Relaxed structures: amorphous SiO2/HfO2 with an oxide layer of 75% Nd and 25% Ga

Each slab has the added oxide between SiO2 below and HfO2 above. Learned potentials melted, quenched and relaxed it. DFT then relaxed only its middle, for up to 12 steps.

A slab (Ga2Hf24Nd6O108Si24), relaxed in r2SCAN:
164
Lattice="10.5 0 0 0 10.5 0 0 0 29" pbc="T T F"
O 4.816 9.271 5.128
O 5.303 1.534 5.254
O 7.318 10.379 5.339
O 2.946 6.941 5.351
O 1.127 8.597 5.442
O 5.71 4.229 5.555
Si 5.718 0.02 5.701
O 1.994 0.681 5.771
O 5.503 6.865 5.836
Si 4.252 7.87 5.844
O 0.053 6.23 5.918
Si 1.434 7.113 6.037
O 9.991 10.393 6.045
Si 5.011 2.874 6.136
O 3.381 3.003 6.102
O 7.854 5.862 6.054
O 0.699 2.908 6.211
O 8.59 2.023 6.329
Si 6.28 5.552 6.342
Si 1.025 9.971 6.27
Si 8.499 0.38 6.351
Si 2.096 2.129 6.527
Si 9.253 5.872 6.886
Si 9.8 2.844 7.058
O 5.594 0.103 7.325
O 3.852 8.416 7.31
O 9.397 4.352 7.425
O 5.571 2.79 7.681
O 1.685 7.072 7.656
O 1.512 9.627 7.8
O 8.112 10.235 7.794
O 6.005 5.307 7.943
O 2.183 1.842 8.132
O 9.069 6.907 8.149
Si 2.499 8.381 8.192
O 10.091 1.973 8.395
Si 6.66 10.375 8.507
Si 5.738 3.947 8.819
Si 1.018 2.065 9.235
O 6.272 8.977 9.213
O 4.248 4.04 9.471
O 6.638 1 9.637
Si 9.079 6.719 9.793
O 2.796 8.404 9.756
O 1.53 3.471 9.98
O 6.781 3.577 10.004
O 9.762 5.388 10.33
O 2.515 5.861 10.282
O 7.508 6.875 10.262
O 4.925 6.957 10.316
Si 2.947 4.29 10.398
Si 6.257 7.879 10.374
O 0.732 1.052 10.457
O 9.837 8 10.502
Si 7.151 2.101 10.695
Si 3.351 7.202 10.702
O 8.763 1.998 10.867
Si 9.996 1.142 11.54
O 6.29 8.719 11.82
O 3.285 3.982 11.912
O 9.484 10.164 11.887
Si 9.759 8.573 12.007
O 6.308 1.982 12.051
Nd 0.083 4.34 12.089
O 3.23 7.597 12.221
Nd 5.544 4.299 12.703
O 8.446 4.497 12.704
O 10.464 2.035 12.791
O 8.539 7.863 12.867
O 0.458 8.193 13.021
Si 6.914 7.859 13.139
O 6.156 6.477 13.182
Nd 5.251 0.214 13.453
O 4.497 2.461 14.133
Si 8.401 4.531 14.303
Nd 2.98 7.138 14.315
O 3.991 5.024 14.43
O 6.697 8.893 14.379
O 6.949 3.895 14.69
O 0.844 6.094 14.822
O 9.389 9.892 14.81
O 9.736 3.814 14.914
O 8.527 6.068 14.86
Hf 10.161 7.913 14.89
O 3.977 9.245 14.912
O 6.617 0.887 15.039
Si 3.633 3.552 15.006
O 1.806 0.678 15.152
Nd 10.36 1.526 15.226
O 2.044 3.432 15.249
Ga 6.197 2.578 15.741
O 1.357 8.437 15.78
Hf 7.739 9.862 15.955
Hf 2.716 9.932 16.239
Hf 0.783 4.674 16.28
O 4.535 3.361 16.427
O 8.563 8.04 16.439
Ga 8.06 6.28 16.614
O 7.408 2.268 17.052
O 0.223 2.945 17.326
O 9.309 0.013 17.384
O 6.591 5.595 17.354
O 9.676 5.629 17.422
O 3.365 1.038 17.507
O 2.378 5.09 17.534
O 6.524 10.058 17.721
O 2.608 9.095 18.219
Hf 3.729 3.305 18.325
Hf 7.105 1.503 18.768
O 5.367 2.463 18.984
O 4.964 7.414 19.023
Hf 9.738 9.601 19.027
Nd 2.638 6.845 19.068
O 0.154 7.803 19.126
Hf 0.155 2.849 19.24
Hf 6.2 5.77 19.236
O 7.704 7.448 19.235
Hf 2.837 0.328 19.251
O 2.18 2.408 19.289
Hf 6.206 8.935 19.318
O 8.81 2.238 19.38
Hf 9.49 6.188 19.369
O 4.354 4.873 19.629
O 0.818 0.03 19.767
O 0.549 4.816 19.777
O 7.944 4.935 19.9
O 4.604 10.083 19.915
O 7.924 10.105 19.873
O 2.708 1.003 21.503
O 6.204 1 21.505
O 9.709 0.999 21.509
O 6.206 6.249 21.514
O 9.706 6.249 21.514
O 2.711 6.253 21.511
O 2.703 3.726 21.706
O 6.205 3.725 21.705
O 9.709 3.722 21.705
O 2.704 8.977 21.709
O 6.207 8.972 21.704
O 9.706 8.973 21.7
Hf 0.956 4.838 21.998
Hf 4.455 4.839 21.999
Hf 7.958 4.839 21.996
Hf 0.955 10.089 21.99
Hf 4.457 10.087 21.991
Hf 7.955 10.088 21.99
Hf 2.705 2.25 23.091
Hf 6.204 2.252 23.089
Hf 9.706 2.253 23.092
Hf 2.705 7.503 23.095
Hf 6.207 7.501 23.096
Hf 9.706 7.505 23.093
O 0.963 0.957 23.464
O 4.457 0.957 23.463
O 7.949 0.96 23.461
O 0.954 3.397 23.524
O 4.452 3.397 23.519
O 7.957 3.399 23.516
O 0.962 6.21 23.467
O 4.456 6.206 23.473
O 7.958 6.209 23.469
O 4.457 8.647 23.517
O 0.952 8.65 23.518
O 7.957 8.65 23.517

A slab (Ga2Hf24Nd6O108Si24), relaxed in r2SCAN:
164
Lattice="10.5 0 0 0 10.5 0 0 0 29" pbc="T T F"
O 3.835 1.949 5.304
O 5.42 7.312 5.303
O 4.566 9.791 5.387
O 7.179 9.641 5.465
O 4.214 4.76 5.551
O 2.009 0.063 5.738
O 2.869 7.014 5.842
O 0.617 8.298 5.795
O 9.753 10.49 5.796
Si 3.579 0.453 5.947
O 0.619 5.64 5.931
Si 5.799 8.831 5.869
Si 4.319 6.324 6.047
O 7.817 1.751 6.154
Si 3.627 3.347 6.15
Si 8.202 0.136 6.277
O 2.006 3.444 6.328
Si 0.658 9.84 6.293
O 9.778 3.491 6.438
Si 1.352 7.005 6.391
Si 0.667 4.243 6.761
Si 8.435 2.931 7.138
O 3.978 0.544 7.526
O 4.425 3.103 7.546
O 5.976 8.555 7.462
O 4.625 6.351 7.649
O 7.401 4.099 7.661
O 0.725 9.852 7.901
O 8.092 10.269 7.871
O 1.272 7.04 8.024
Si 4.677 1.736 8.384
O 0.771 4.534 8.359
O 8.822 2.155 8.505
Si 5.634 7.336 8.475
O 6.238 1.427 8.708
O 9.245 5.876 8.798
Si 7.788 0.97 8.919
Si 7.806 5.114 8.896
Si 0.352 5.973 8.915
O 6.863 6.361 8.925
Si 1.094 9.727 9.518
O 3.954 1.762 9.797
O 5.023 8.018 9.803
O 2.545 9.004 9.755
O 10.388 8.798 10.114
O 7.453 4.273 10.236
O 1.209 0.602 10.419
O 3.096 4.144 10.365
O 0.826 5.868 10.441
O 7.926 0.683 10.487
Si 3.631 8.205 10.642
O 3.121 6.707 10.939
Si 3.829 2.823 10.974
Si 2.273 5.362 11.01
O 8.254 7.711 11.448
Si 6.493 4.389 11.525
Si 9.618 8.499 11.534
O 5.291 3.204 11.619
O 5.632 5.682 11.87
Si 1.593 1.068 11.975
Si 7.932 0.406 12.085
O 2.914 2.097 12.074
O 4.11 8.804 12.061
O 9.296 9.979 12.246
O 1.896 4.956 12.533
Nd 6.291 7.83 12.627
O 0.178 7.939 12.612
O 0.44 1.89 12.718
O 6.672 10.193 12.719
O 7.474 4.137 12.796
O 1.979 10.27 12.872
O 8.286 1.663 13.07
Ga 1.141 6.558 13.174
Si 7.851 2.998 13.906
O 2.722 7.201 13.941
Hf 3.3 9.171 14.005
Nd 4.922 4.532 14.128
Nd 0.906 3.5 14.398
Nd 10.257 10.421 14.409
O 6.166 6.306 14.555
O 5.345 8.778 14.626
O 6.42 2.768 14.657
O 0.519 5.919 14.758
O 9.003 3.462 14.93
O 3.695 0.177 15.344
O 1.144 1.439 15.276
O 1.523 9.04 15.308
O 3.126 4.03 15.447
Nd 6.06 0.496 15.503
Ga 1.684 7.126 15.628
O 8.398 10.472 15.796
Hf 5.812 7.367 16.189
O 3.759 7.38 16.34
Hf 2.156 0.383 16.628
O 7.749 6.932 16.949
O 5.031 2.258 17.074
O 6.255 9.227 17.24
Nd 8.137 4.255 17.29
O 5.694 5.362 17.252
O 1.234 6.462 17.29
O 0.186 0.26 17.401
Hf 3.563 3.555 17.391
O 7.563 1.94 17.631
O 2.201 2.153 17.66
Hf 8.595 0.204 17.833
O 2.211 9.22 17.883
O 10.22 3.694 18.121
Hf 2.967 7.37 18.173
O 3.271 5.382 18.416
Si 8.365 7.32 18.395
O 9.254 8.691 18.38
O 9.271 6.028 18.773
O 4.633 0.413 19.034
Hf 5.9 2.018 18.976
Hf 0.674 5.437 19.004
Hf 0.661 2.102 19.123
Hf 5.298 5.35 19.232
O 4.662 7.483 19.202
Hf 5.675 9.311 19.187
Hf 0.608 9.456 19.169
O 4.514 3.496 19.278
O 6.986 4.017 19.436
O 7.155 0.226 19.535
O 9.731 0.648 19.51
O 7.21 7.481 19.536
O 1.812 0.467 19.7
O 1.658 3.824 19.716
O 1.485 7.411 19.65
O 0.631 2.142 21.271
O 5.877 2.158 21.27
O 0.635 5.645 21.272
O 5.88 5.648 21.27
O 5.878 9.145 21.263
O 0.628 9.151 21.265
O 3.155 2.152 21.469
O 8.405 2.151 21.465
O 3.158 5.649 21.466
O 8.41 5.646 21.459
O 8.402 9.147 21.469
O 3.155 9.15 21.458
Hf 2.042 7.4 21.749
Hf 2.04 0.399 21.752
Hf 7.293 0.4 21.751
Hf 2.042 3.9 21.757
Hf 7.289 3.9 21.755
Hf 7.291 7.395 21.751
Hf 4.626 9.149 22.846
Hf 9.876 2.147 22.853
Hf 4.626 2.151 22.856
Hf 9.875 5.646 22.852
Hf 4.627 5.65 22.855
Hf 9.878 9.146 22.851
O 0.669 0.395 23.225
O 5.918 0.401 23.218
O 0.669 3.895 23.227
O 5.92 3.903 23.23
O 0.669 7.402 23.219
O 5.92 7.4 23.222
O 3.479 0.398 23.277
O 8.729 0.4 23.279
O 3.478 3.903 23.286
O 8.728 3.9 23.281
O 3.479 7.403 23.276
O 8.729 7.393 23.279

A slab (Ga2Hf24Nd6O108Si24), relaxed in r2SCAN:
164
Lattice="10.5 0 0 0 10.5 0 0 0 29" pbc="T T F"
O 3.696 0.195 5.108
O 1.957 2.213 5.146
O 0.95 10.071 5.195
O 6.264 9.827 5.308
O 7.103 7.134 5.481
O 8.821 9.131 5.491
Si 2.177 0.62 5.568
O 6.562 4.452 5.576
O 9.173 5.46 5.572
O 1.336 4.87 5.662
O 0.394 7.495 5.823
O 3.919 3.954 5.921
Si 7.304 8.705 5.936
Si 5.102 0.3 5.965
Si 2.313 3.588 6.012
Si 7.601 5.665 6.019
Si 10.387 9.056 5.979
O 5.554 1.892 6.084
Si 0.138 5.901 6.173
Si 5.445 3.518 6.379
O 2.238 0.575 7.177
O 4.855 10.169 7.449
O 6.982 8.707 7.55
O 10.259 9.547 7.522
O 2.057 3.175 7.56
O 7.612 5.646 7.641
O 0.058 5.784 7.787
O 5.776 3.847 7.968
Si 1.889 1.726 8.244
O 2.456 6.423 8.289
Si 5.565 8.991 8.315
O 4.657 7.613 8.354
O 0.335 1.472 8.64
Si 6.919 4.729 8.772
Si 10.296 10.442 8.85
Si 1.115 5.81 8.965
Si 3.502 7.048 9.35
O 2.803 1.448 9.543
O 8.878 0.193 9.613
O 7.995 3.816 9.573
O 5.962 9.68 9.659
O 0.374 6.976 9.81
O 6.427 5.838 9.851
O 1.61 4.63 9.978
O 0.664 9.623 9.983
O 2.692 8.132 10.302
O 3.868 5.885 10.416
Si 1.081 8.199 10.577
O 3.845 3.323 10.906
Si 3.381 1.746 11.035
Si 2.938 4.663 10.987
Si 8.707 0.756 11.148
Si 8.57 3.791 11.091
Ga 6.611 6.985 11.218
Si 5.852 10.158 11.17
O 9.171 2.321 11.259
O 4.575 0.643 11.384
O 9.641 5.016 11.418
O 7.128 0.568 11.536
O 8.357 7.371 11.635
O 5.801 8.656 11.86
Si 9.63 6.512 12.061
O 0.415 7.665 12.063
O 7.412 3.971 12.206
O 9.572 10.485 12.226
O 2.422 1.656 12.296
O 2.442 4.968 12.504
O 5.877 6.036 12.646
Si 6.408 4.626 13.268
O 2.99 7.781 13.349
O 9.589 6.346 13.743
O 5.355 3.628 13.912
Nd 9.779 9.148 13.853
Nd 5.34 7.86 14.091
Hf 2.517 5.974 14.212
O 1.451 9.981 14.198
Nd 3.066 1.276 14.374
O 7.475 8.769 14.357
Si 2.486 8.811 14.538
O 7.276 5.166 14.636
Si 8.812 5.622 15.035
O 4.253 5.888 14.982
O 3.853 9.581 14.958
O 9.545 4.238 15.439
O 1.787 7.656 15.476
O 4.841 1.81 15.946
O 1.897 5.001 15.901
O 1.665 2.183 16.048
Nd 5.265 4.104 16.142
O 9.294 9.972 16.078
O 8.724 6.77 16.212
Ga 0.592 3.824 16.305
O 5.931 7.583 16.309
Hf 7.66 8.845 16.275
O 6.841 10.49 17.153
Nd 9.027 1.192 17.59
Hf 5.369 1.217 17.726
Nd 1.962 6.703 17.66
O 6.909 2.635 17.921
O 0.213 2.902 17.926
O 10.489 5.341 17.891
Hf 2.018 1.69 18.012
O 3.793 2.892 18.032
Hf 5.565 6.995 18.117
O 0.014 7.962 18.135
O 3.845 8.122 18.064
O 3.478 0.303 18.24
O 4.277 5.44 18.21
O 7.019 5.443 18.247
O 7.422 8.1 18.266
O 0.706 0.257 18.434
Hf 8.957 6.57 18.398
O 8.832 10.379 19.409
Hf 7.337 3.83 19.539
O 5.603 0.007 19.561
Hf 0.186 4.122 19.589
Hf 3.623 4.078 19.614
O 1.931 5.183 19.59
Hf 0.107 9.245 19.595
Hf 3.834 9.319 19.586
Hf 7.221 9.386 19.826
O 1.975 2.638 19.934
O 8.958 5.149 19.865
O 8.962 2.653 19.958
O 5.49 7.949 20.027
O 1.992 8.517 20.034
O 5.478 3.296 20.133
O 8.977 7.9 20.119
O 0.222 0.919 21.647
O 3.719 0.919 21.646
O 7.223 0.919 21.646
O 0.224 6.168 21.645
O 3.726 6.17 21.646
O 7.228 6.169 21.643
O 0.227 3.447 21.845
O 3.727 3.447 21.846
O 7.229 3.448 21.843
O 0.226 8.697 21.841
O 3.726 8.698 21.841
O 7.225 8.697 21.838
Hf 1.976 2.335 22.132
Hf 5.479 2.337 22.131
Hf 8.976 2.335 22.133
Hf 1.976 7.586 22.128
Hf 5.475 7.586 22.126
Hf 8.976 7.585 22.125
Hf 0.226 4.921 23.233
Hf 3.728 4.921 23.233
Hf 7.229 4.924 23.231
Hf 0.224 10.171 23.231
Hf 3.725 10.173 23.231
Hf 7.224 10.17 23.23
O 1.973 0.967 23.605
O 5.473 0.968 23.603
O 8.974 0.968 23.607
O 1.977 6.216 23.601
O 5.479 6.217 23.6
O 8.976 6.22 23.604
O 8.973 9.027 23.65
O 1.976 3.775 23.66
O 5.48 3.777 23.657
O 8.977 3.778 23.657
O 1.975 9.026 23.653
O 5.476 9.025 23.654

A slab (Ga2Hf24Nd6O108Si24), relaxed in r2SCAN:
164
Lattice="10.5 0 0 0 10.5 0 0 0 29" pbc="T T F"
O 8.274 3.358 5.105
O 6.327 1.685 5.187
O 5.627 4.313 5.421
O 10.084 5.055 5.515
O 4.597 10.316 5.547
O 1.891 0.118 5.646
Si 6.782 3.162 5.677
O 0.167 2.249 5.82
O 9.786 10.264 5.946
Si 9.652 3.538 5.961
O 1.067 7.062 5.967
O 9.02 7.674 5.987
O 7.184 9.766 6.049
Si 5.993 0.391 6.114
O 3.271 8.268 6.186
Si 0.534 0.724 6.349
O 3.303 5.57 6.262
Si 10.114 6.482 6.325
Si 3.222 9.884 6.267
Si 8.67 9.215 6.477
Si 4.653 4.762 6.686
Si 2.508 6.942 6.679
O 6.888 3.154 7.305
O 4.352 3.371 7.523
O 9.363 3.619 7.545
O 5.704 0.952 7.638
O 5.41 5.811 7.652
O 3.261 10.345 7.819
O 9.987 6.098 7.917
O 0.81 0.624 7.979
Si 5.638 2.513 8.112
O 8.748 9.251 8.099
O 2.224 7.022 8.271
Si 9.175 4.836 8.583
O 6.569 7.898 8.597
O 7.698 5.417 8.847
Si 2.168 0.381 8.868
Si 6.348 6.304 8.852
O 2.033 4.554 9.302
Si 7.862 8.678 9.353
O 2.631 1.878 9.473
Si 2.055 6.171 9.618
O 5.84 2.531 9.666
O 1.843 9.855 10.061
O 9.656 4.874 10.151
O 8.722 7.508 10.163
Si 2.38 3.283 10.264
O 5.694 5.935 10.317
O 0.77 6.838 10.261
O 7.477 9.776 10.428
O 3.211 6.357 10.741
Si 9.789 6.428 10.703
O 3.999 3.853 10.901
Si 5.277 2.715 11.138
Si 4.468 5.52 11.264
O 1.505 3.178 11.551
Si 1.301 9.885 11.595
O 4.664 1.37 11.707
O 10.376 0.038 11.864
O 6.351 3.482 11.974
O 9.88 6.571 12.325
O 1.372 8.445 12.289
O 2.302 0.392 12.394
O 8.881 2.17 12.508
Nd 8.191 10.285 12.485
O 4.708 5.673 12.846
Si 3.868 0.538 12.886
O 4.601 9.609 12.951
Nd 0.507 2.121 13.232
Si 0.588 7.341 13.152
O 7.441 8.141 13.395
Hf 7.542 3.223 13.555
O 1.707 6.36 13.712
O 8.267 4.971 13.878
O 3.679 1.418 14.181
Hf 5.466 8.328 14.217
O 7.306 1.296 14.402
Si 5.115 5.223 14.434
O 10.199 7.914 14.394
O 5.7 3.737 14.579
Hf 8.366 6.784 14.578
O 6.136 6.41 14.858
O 9.686 0.121 15.027
O 1.476 3.661 15
O 9.293 2.677 15.179
O 3.768 5.199 15.347
O 6.386 9.574 15.288
Si 8.576 1.22 15.424
Hf 1.749 5.711 15.555
O 4.004 8.086 15.57
O 10.254 5.473 15.848
Nd 3.555 2.832 15.854
O 8.327 7.521 16.462
Hf 10.49 3.614 16.573
Nd 10.473 8.927 16.552
Hf 6.225 0.031 16.921
O 4.628 1.085 16.932
O 7.965 1.116 16.922
O 1.72 7.172 16.991
O 1.413 2.214 17.227
Hf 3.536 8.134 17.45
O 2.123 9.61 17.568
O 1.508 4.608 17.796
O 4.952 3.585 17.92
O 5.525 8.875 17.872
O 9.095 3.359 18.033
O 8.893 9.507 18.152
Hf 7.947 7.704 18.44
Ga 4.755 1.924 18.67
O 3.868 6.471 18.681
O 6.91 5.95 18.85
O 9.488 6.513 18.942
O 6.156 0.761 19.081
Hf 1.69 2.898 19.104
Nd 8.673 1.022 19.321
Hf 5.103 4.997 19.325
O 3.153 1.396 19.366
Hf 8.617 4.705 19.413
Nd 1.347 6.297 19.436
O 0.448 1.233 19.52
Hf 1.806 10.216 19.458
Ga 5.404 9.616 19.697
O 0.56 8.701 19.861
O 3.612 9.079 19.857
O 7.005 3.624 19.993
O 3.409 3.918 19.975
O 0.11 4.013 20.006
O 7.016 8.756 19.997
O 1.807 5.009 21.585
O 5.309 5.013 21.586
O 8.8 5.014 21.587
O 1.807 10.258 21.58
O 5.308 10.262 21.582
O 8.799 10.262 21.581
O 1.81 2.483 21.776
O 5.312 2.485 21.781
O 8.81 2.486 21.779
O 1.81 7.732 21.778
O 5.31 7.734 21.782
O 8.809 7.735 21.78
Hf 0.06 3.598 22.068
Hf 3.56 3.598 22.067
Hf 7.06 3.603 22.07
Hf 0.06 8.846 22.064
Hf 3.562 8.847 22.065
Hf 7.059 8.852 22.067
Hf 1.81 1.011 23.163
Hf 5.311 1.012 23.167
Hf 8.809 1.013 23.166
Hf 1.81 6.261 23.168
Hf 5.311 6.263 23.171
Hf 8.808 6.264 23.171
O 0.059 4.968 23.539
O 3.56 4.967 23.541
O 7.058 4.969 23.549
O 0.057 10.217 23.533
O 3.559 10.216 23.536
O 7.058 10.218 23.543
O 0.061 2.158 23.592
O 3.559 2.158 23.593
O 7.061 2.16 23.594
O 0.06 7.409 23.593
O 3.559 7.409 23.595
O 7.061 7.411 23.596

A slab (Ga2Hf24Nd6O108Si24), relaxed in r2SCAN:
164
Lattice="10.5 0 0 0 10.5 0 0 0 30" pbc="T T F"
O 10.432 10.447 5.44
O 2.629 0.649 5.541
O 0.204 5.222 5.538
O 7.85 9.579 5.563
O 0.784 2.546 5.718
O 2.8 4.302 5.658
O 8.093 5.905 5.729
O 5.471 4.987 5.77
O 6.049 7.687 5.922
O 9.876 7.841 5.891
O 5.212 10.276 5.937
Si 1.084 0.961 6.022
Si 1.238 4.073 6.119
Si 9.383 9.387 6.133
Si 6.55 6.152 6.236
Si 9.622 6.257 6.239
O 4.524 2.376 6.253
Si 6.425 9.243 6.321
Si 4.026 0.804 6.409
Si 4.257 4.004 6.353
O 1.032 0.646 7.609
O 1.184 4.244 7.731
O 9.28 9.691 7.738
O 6.723 6.075 7.831
O 3.598 0.367 7.943
O 4.113 4.438 7.91
O 9.85 6.064 7.857
O 6.734 9.429 7.923
Si 2.177 0.593 8.732
Si 8.024 10.09 8.687
O 7.815 1.216 8.777
Si 0.467 5.274 8.751
O 7.813 3.936 8.929
O 5.628 2.714 9.057
Si 7.117 5.394 9.216
Si 4.695 4.013 9.35
Si 7.19 2.513 9.42
O 1.552 6.202 9.445
O 1.897 1.962 9.599
O 10.186 4.495 9.948
O 5.703 5.136 9.989
O 3.444 7.765 9.981
O 2.424 10.064 9.965
O 8.165 6.177 10.199
O 7.849 9.615 10.239
O 5.187 9.84 10.348
O 3.529 3.772 10.398
Si 3.687 9.237 10.627
Si 2.228 6.953 10.714
Si 2.456 2.67 10.941
O 7.495 2.206 10.953
Si 9.209 5.213 11.012
Si 6.533 9.608 11.222
O 0.99 7.965 11.294
O 3.259 1.722 12.037
O 1.507 3.444 12.036
O 8.322 4.333 12.014
O 2.783 6.127 11.952
O 6.462 8.14 11.963
O 10.221 5.874 12.119
O 3.604 8.995 12.211
Si 7.877 2.81 12.385
O 6.678 0.106 12.495
Si 0.025 7.435 12.483
O 9.027 8.061 12.567
Si 7.527 7.683 13.123
O 9.1 2.282 13.242
O 6.482 2.623 13.229
Ga 2.962 3.044 13.313
Nd 4.441 6.632 13.399
O 6.979 6.196 13.506
Si 6.293 1.076 13.736
Nd 10.431 3.98 13.943
O 0.824 7.66 13.879
Nd 2.269 9.75 13.867
O 4.744 0.841 14.21
O 3.827 4.393 14.211
O 7.376 8.39 14.558
O 0.28 0.003 14.836
O 1.866 2.685 14.77
O 3.455 8.105 14.89
O 7.287 0.917 15.02
O 9.414 6.017 15.008
Ga 0.545 6.711 15.52
Hf 7.404 6.13 15.594
Si 4.348 0.798 15.831
O 5.421 6.575 15.828
Nd 9.001 9.408 15.772
O 2.777 0.374 15.871
O 9.934 2.923 15.906
O 7.391 4.211 15.915
O 1.451 5.197 16.007
Hf 3.174 3.861 16.14
Hf 0.755 1.369 16.215
Hf 7.99 2.365 16.276
O 4.536 2.3 16.391
O 5.202 10.063 16.429
Hf 4.514 8.199 16.582
O 0.352 8.096 16.679
O 9.256 0.815 16.994
O 7.943 7.452 17.157
O 2.039 2.626 17.401
O 3.399 4.863 17.848
O 2.966 8.328 17.886
O 7.134 1.891 18.034
O 0.974 0.404 18.072
Nd 0.965 4.636 18.528
O 5.603 8.172 18.477
Hf 0.884 8.564 18.554
O 6.281 4.674 18.7
O 9.374 3.651 18.758
O 9.411 9.106 18.926
Hf 2.572 1.304 19.02
Hf 7.586 8.124 18.954
O 4.333 0.181 19.172
Nd 9.219 1.025 19.299
O 1.01 6.794 19.403
Hf 5.844 1.502 19.512
Hf 4.517 4.806 19.497
O 4.239 2.755 19.601
Hf 3.961 8.523 19.68
Hf 7.867 4.31 19.769
O 1.563 2.786 19.929
O 2.054 9.804 19.931
O 7.151 10.198 19.861
O 3.785 6.579 19.996
O 7.764 6.484 20.119
O 7.428 2.538 20.54
O 5.443 8.436 21.27
O 5.569 4.947 21.434
O 0.225 1.042 21.501
O 0.37 4.795 21.506
O 0.395 8.213 21.644
O 2.829 8.255 21.597
O 2.846 1.137 21.742
O 5.641 1.289 21.654
O 2.906 4.793 21.656
Hf 2.006 3 21.884
O 8.101 4.493 21.946
Hf 1.799 6.455 21.902
Hf 6.833 9.949 21.89
Hf 1.717 9.951 21.966
Hf 7.042 6.319 22.073
O 8.077 8.345 22.117
O 8.152 0.861 22.542
Hf 6.953 2.798 23.032
Hf 4.316 8.227 23.011
Hf 9.68 4.679 23.13
Hf 4.436 4.928 23.165
Hf 9.738 8.02 23.168
Hf 4.368 1.041 23.264
Hf 9.913 1.341 23.263
O 3.592 3.005 23.334
O 0.676 3.004 23.409
O 5.664 6.757 23.447
O 0.486 6.431 23.472
O 3.173 6.545 23.5
O 5.611 9.764 23.46
O 8.546 6.371 23.591
O 0.084 9.916 23.616
O 3.062 9.888 23.573
O 8.764 2.951 23.972
O 6.124 4.284 23.951
O 5.894 1.731 24.271

A slab (Ga2Hf24Nd6O108Si24), relaxed in r2SCAN:
164
Lattice="10.5 0 0 0 10.5 0 0 0 29" pbc="T T F"
O 8.019 7.15 5.053
O 6.321 9.27 5.159
O 5.318 6.712 5.305
O 4.869 4.063 5.446
O 8.17 0.663 5.509
Si 6.573 7.713 5.631
O 5.598 1.404 5.681
O 0.346 6.641 5.7
Si 6.651 0.181 5.945
O 3.066 2.214 5.859
Si 4.449 5.534 6.046
O 2.818 5.676 5.952
O 0.367 1.914 6.097
Si 9.285 6.987 6.092
Si 4.62 2.615 6.178
O 8.524 3.012 6.278
Si 9.27 1.555 6.374
O 1.88 10.378 6.424
Si 1.857 1.486 6.656
Si 1.638 6.504 6.702
O 9.398 8.479 6.744
O 8.886 5.684 6.974
O 2.342 7.92 7.022
O 6.735 7.722 7.251
Si 8.494 4.187 7.39
O 6.513 10.289 7.544
O 4.791 5.529 7.641
O 9.37 0.597 7.697
Si 1.972 9.331 7.657
O 4.869 2.918 7.78
Si 9.541 9.507 8
O 7.057 4.287 8.091
O 2.27 1.735 8.243
O 1.124 5.967 8.169
O 9.59 3.572 8.418
Si 5.484 4.293 8.435
Si 6.81 8.898 8.361
O 0.569 9.319 8.493
O 3.149 9.835 8.649
O 8.367 8.946 9.041
Si 3.063 0.848 9.393
O 5.811 8.588 9.534
Si 1.034 5.885 9.787
O 4.82 4.428 9.902
O 4.346 1.721 9.981
Si 9.943 3.429 10.038
O 10.175 6.718 10.106
O 0.798 4.316 10.233
O 2.42 6.433 10.334
O 9.997 1.925 10.571
O 7.101 6.117 10.641
Ga 8.586 7.277 10.609
Nd 4.468 7.215 10.731
O 2.373 0.43 10.794
Si 4.8 3.043 10.829
O 8.787 4.193 10.933
O 6.424 3.162 11.177
Si 7.325 4.627 11.396
O 8.936 8.491 11.934
O 2.595 8.566 12.02
O 3.982 3.28 12.161
Si 2.604 10.205 12.222
Nd 9.561 0.67 12.393
O 5.445 8.314 12.518
O 6.601 0.504 12.914
O 6.963 4.881 12.923
O 4.008 10.495 13.041
O 1.347 0.194 13.114
O 3.08 6.245 13.182
O 0.529 7.369 13.229
Si 2.147 7.605 13.343
Si 5.575 9.785 13.262
Si 9.556 8.055 13.399
Ga 3.158 4.351 13.526
O 9.67 2.343 13.822
Nd 6.189 2.833 13.845
O 1.724 3.348 13.942
O 8.589 6.966 14.124
O 9.456 9.429 14.272
O 4.659 4.388 14.533
Nd 5.622 6.604 14.454
Si 0.324 3.059 14.706
O 2.466 8.449 14.659
O 5.934 9.247 14.772
Nd 2.313 0.103 15.303
O 10.282 4.443 15.354
O 7.32 4.352 15.518
O 4.21 1.218 15.695
Hf 8.873 5.741 15.702
O 0.688 1.977 15.945
O 6.805 1.629 15.972
Nd 7.843 9.281 16.001
O 4.272 6.797 16.206
O 7.19 7.031 16.351
Si 5.394 1.172 16.736
O 10.008 7.085 16.761
Hf 7.154 3.316 17.189
O 5.695 10.276 17.517
O 9.261 10.474 17.627
O 1.701 0.146 17.662
Hf 0.08 1.482 17.808
O 5.373 2.403 17.828
O 8.929 2.662 17.752
O 8.451 5.137 17.778
O 2.046 5.306 17.909
O 5.584 5.015 18.032
Hf 3.824 6.434 17.952
Hf 6.967 6.598 18.332
Hf 0.628 6.813 18.295
O 2.397 7.892 18.401
O 7.638 8.459 18.695
O 5.22 7.635 18.896
O 0.37 2.985 19.231
Hf 1.914 9.645 19.345
O 0.117 8.373 19.433
Hf 5.641 9.554 19.374
O 7.17 3.223 19.465
Hf 2.018 4.075 19.543
Hf 8.987 4.075 19.453
Hf 9.016 9.674 19.451
O 3.434 2.758 19.559
Hf 5.18 3.705 19.564
O 3.798 10.285 19.841
O 0.246 0.39 19.878
O 3.776 5.337 19.943
O 0.182 5.517 19.856
O 7.258 0.175 19.985
O 7.538 5.72 20.028
O 2.014 4.306 21.587
O 5.509 4.307 21.59
O 9.019 4.309 21.59
O 2.009 9.557 21.582
O 5.519 9.558 21.583
O 9.014 9.559 21.583
O 2.018 1.585 21.771
O 5.512 1.586 21.776
O 9.015 1.585 21.776
O 2.015 6.831 21.78
O 5.514 6.833 21.778
O 9.012 6.834 21.778
Hf 0.266 0.466 22.063
Hf 3.764 0.467 22.061
Hf 7.264 0.468 22.064
Hf 0.263 5.715 22.073
Hf 3.764 5.714 22.073
Hf 7.263 5.718 22.07
Hf 2.017 3.05 23.169
Hf 5.513 3.05 23.171
Hf 9.017 3.05 23.169
Hf 2.014 8.301 23.167
Hf 5.515 8.302 23.167
Hf 9.014 8.305 23.168
O 0.268 4.343 23.547
O 3.76 4.341 23.546
O 7.264 4.344 23.541
O 0.263 9.595 23.538
O 3.762 9.591 23.529
O 7.266 9.597 23.539
O 0.268 1.901 23.589
O 3.764 1.897 23.596
O 7.264 1.904 23.592
O 0.262 7.153 23.595
O 3.766 7.151 23.599
O 7.263 7.154 23.596
